Relaxed structures: Im-3m Cr(110) on R-3m Sb2Te2Se(0001)

5 cells of Cr(110) on 4 of Sb2Te2Se(0001), with [1-10] along [1-210]; the film is strained by +0.6% and −1.4% in the plane and +0.4% along its normal. The learned potential PET-MAD placed the film on the substrate, for up to three pairs of terminations. DFT then relaxed up to 6 Å on each side of the interface, with the rest of the substrate held and the rest of the film rigid, and the same atoms of each slab alone.

The interface (Cr60Sb24Se12Te24), relaxed in r2SCAN+rVV10:
120
Lattice="4.1991 0 0 0 14.546 0 0 0 53.76" pbc="T T F"
Te 0.005 -0.001 6.652
Te 2.104 3.635 6.652
Te 0.005 7.272 6.652
Te 2.104 10.908 6.652
Sb 2.103 1.214 8.375
Sb 0.004 4.85 8.375
Sb 2.103 8.486 8.375
Sb 0.004 12.123 8.375
Se 0.006 2.427 10.172
Se 2.105 6.063 10.172
Se 0.006 9.7 10.172
Se 2.105 13.336 10.172
Sb 0 0 11.965
Sb 2.1 3.636 11.965
Sb 0 7.273 11.965
Sb 2.1 10.909 11.965
Te 2.1 1.212 13.7
Te 0 4.849 13.7
Te 2.1 8.485 13.7
Te 0 12.122 13.7
Te 0 2.424 16.809
Te 2.1 6.061 16.809
Te 0 9.697 16.809
Te 2.1 13.334 16.809
Sb 0 0 18.543
Sb 2.1 3.636 18.543
Sb 0 7.273 18.543
Sb 2.1 10.909 18.543
Se 2.1 1.212 20.325
Se 0 4.849 20.325
Se 2.1 8.485 20.325
Se 0 12.122 20.325
Sb 0 2.424 22.106
Sb 2.1 6.061 22.106
Sb 0 9.697 22.106
Sb 2.1 13.334 22.106
Te 0 0 23.84
Te 2.1 3.636 23.84
Te 0 7.273 23.84
Te 2.1 10.909 23.84
Te 2.1 1.212 26.949
Te 0 4.849 26.949
Te 2.1 8.485 26.949
Te 0 12.122 26.949
Sb 0 2.424 28.684
Sb 2.1 6.061 28.684
Sb 0 9.697 28.684
Sb 2.1 13.334 28.684
Se 1.973 3.717 30.359
Se 4.128 7.33 30.545
Se 2.224 10.897 30.523
Se 0.114 14.305 30.623
Sb 4.04 4.494 32.194
Sb 4.081 12.086 32.218
Sb 2.018 8.153 32.375
Sb 3.294 1.687 32.504
Te 1.962 5.669 34.181
Te 4.012 9.357 34.345
Te 2.116 13.213 34.267
Te 1.175 2.067 34.584
Cr 3.567 4.948 36.586
Cr 3.567 7.838 36.626
Cr 1.514 9.285 36.574
Cr 3.589 10.754 36.648
Cr 1.471 12.188 36.641
Cr 3.601 13.633 36.609
Cr 1.476 0.537 36.679
Cr 3.524 2.021 36.667
Cr 1.468 3.499 36.725
Cr 1.458 6.393 36.685
Cr 3.569 0.549 38.721
Cr 1.465 2.01 38.735
Cr 3.561 3.478 38.728
Cr 1.463 4.934 38.731
Cr 3.572 6.38 38.722
Cr 1.479 7.839 38.715
Cr 3.58 9.286 38.699
Cr 1.483 10.737 38.712
Cr 3.581 12.193 38.718
Cr 1.47 13.636 38.723
Cr 1.47 0.555 40.807
Cr 3.567 2.012 40.809
Cr 1.467 3.466 40.81
Cr 3.567 4.923 40.809
Cr 1.472 6.379 40.807
Cr 3.574 7.831 40.803
Cr 1.475 9.286 40.8
Cr 3.575 10.737 40.8
Cr 1.475 12.191 40.806
Cr 3.571 13.646 40.807
Cr 3.571 0.557 42.891
Cr 1.472 2.011 42.891
Cr 3.571 3.466 42.891
Cr 1.472 4.92 42.891
Cr 3.571 6.375 42.891
Cr 1.472 7.83 42.891
Cr 3.571 9.284 42.891
Cr 1.472 10.739 42.891
Cr 3.571 12.194 42.891
Cr 1.472 13.648 42.891
Cr 1.472 0.557 44.986
Cr 3.571 2.011 44.986
Cr 1.472 3.466 44.986
Cr 3.571 4.92 44.986
Cr 1.472 6.375 44.986
Cr 3.571 7.83 44.986
Cr 1.472 9.284 44.986
Cr 3.571 10.739 44.986
Cr 1.472 12.194 44.986
Cr 3.571 13.648 44.986
Cr 3.571 0.557 47.082
Cr 1.472 2.011 47.082
Cr 3.571 3.466 47.082
Cr 1.472 4.92 47.082
Cr 3.571 6.375 47.082
Cr 1.472 7.83 47.082
Cr 3.571 9.284 47.082
Cr 1.472 10.739 47.082
Cr 3.571 12.194 47.082
Cr 1.472 13.648 47.082

The strained slab of Im-3m Cr(110) alone (Cr60), relaxed in r2SCAN+rVV10:
60
Lattice="4.1991 0 0 0 14.546 0 0 0 24" pbc="T T F"
Cr 1.466 0.557 6.761
Cr 3.565 2.012 6.761
Cr 1.466 3.467 6.761
Cr 3.565 4.921 6.761
Cr 1.466 6.376 6.761
Cr 3.565 7.83 6.761
Cr 1.466 9.285 6.761
Cr 3.565 10.74 6.761
Cr 1.466 12.194 6.761
Cr 3.565 13.649 6.761
Cr 3.565 0.557 8.857
Cr 1.466 2.012 8.857
Cr 3.565 3.467 8.857
Cr 1.466 4.921 8.857
Cr 3.565 6.376 8.857
Cr 1.466 7.83 8.857
Cr 3.565 9.285 8.857
Cr 1.466 10.74 8.857
Cr 3.565 12.194 8.857
Cr 1.466 13.649 8.857
Cr 1.466 0.557 10.952
Cr 3.565 2.012 10.952
Cr 1.466 3.467 10.952
Cr 3.565 4.921 10.952
Cr 1.466 6.376 10.952
Cr 3.565 7.83 10.952
Cr 1.466 9.285 10.952
Cr 3.565 10.74 10.952
Cr 1.466 12.194 10.952
Cr 3.565 13.649 10.952
Cr 3.565 0.557 13.048
Cr 1.466 2.012 13.048
Cr 3.565 3.467 13.048
Cr 1.466 4.921 13.048
Cr 3.565 6.376 13.048
Cr 1.466 7.83 13.048
Cr 3.565 9.285 13.048
Cr 1.466 10.74 13.048
Cr 3.565 12.194 13.048
Cr 1.466 13.649 13.048
Cr 1.466 0.557 15.143
Cr 3.565 2.012 15.143
Cr 1.466 3.467 15.143
Cr 3.565 4.921 15.143
Cr 1.466 6.376 15.143
Cr 3.565 7.83 15.143
Cr 1.466 9.285 15.143
Cr 3.565 10.74 15.143
Cr 1.466 12.194 15.143
Cr 3.565 13.649 15.143
Cr 3.565 0.557 17.239
Cr 1.466 2.012 17.239
Cr 3.565 3.467 17.239
Cr 1.466 4.921 17.239
Cr 3.565 6.376 17.239
Cr 1.466 7.83 17.239
Cr 3.565 9.285 17.239
Cr 1.466 10.74 17.239
Cr 3.565 12.194 17.239
Cr 1.466 13.649 17.239
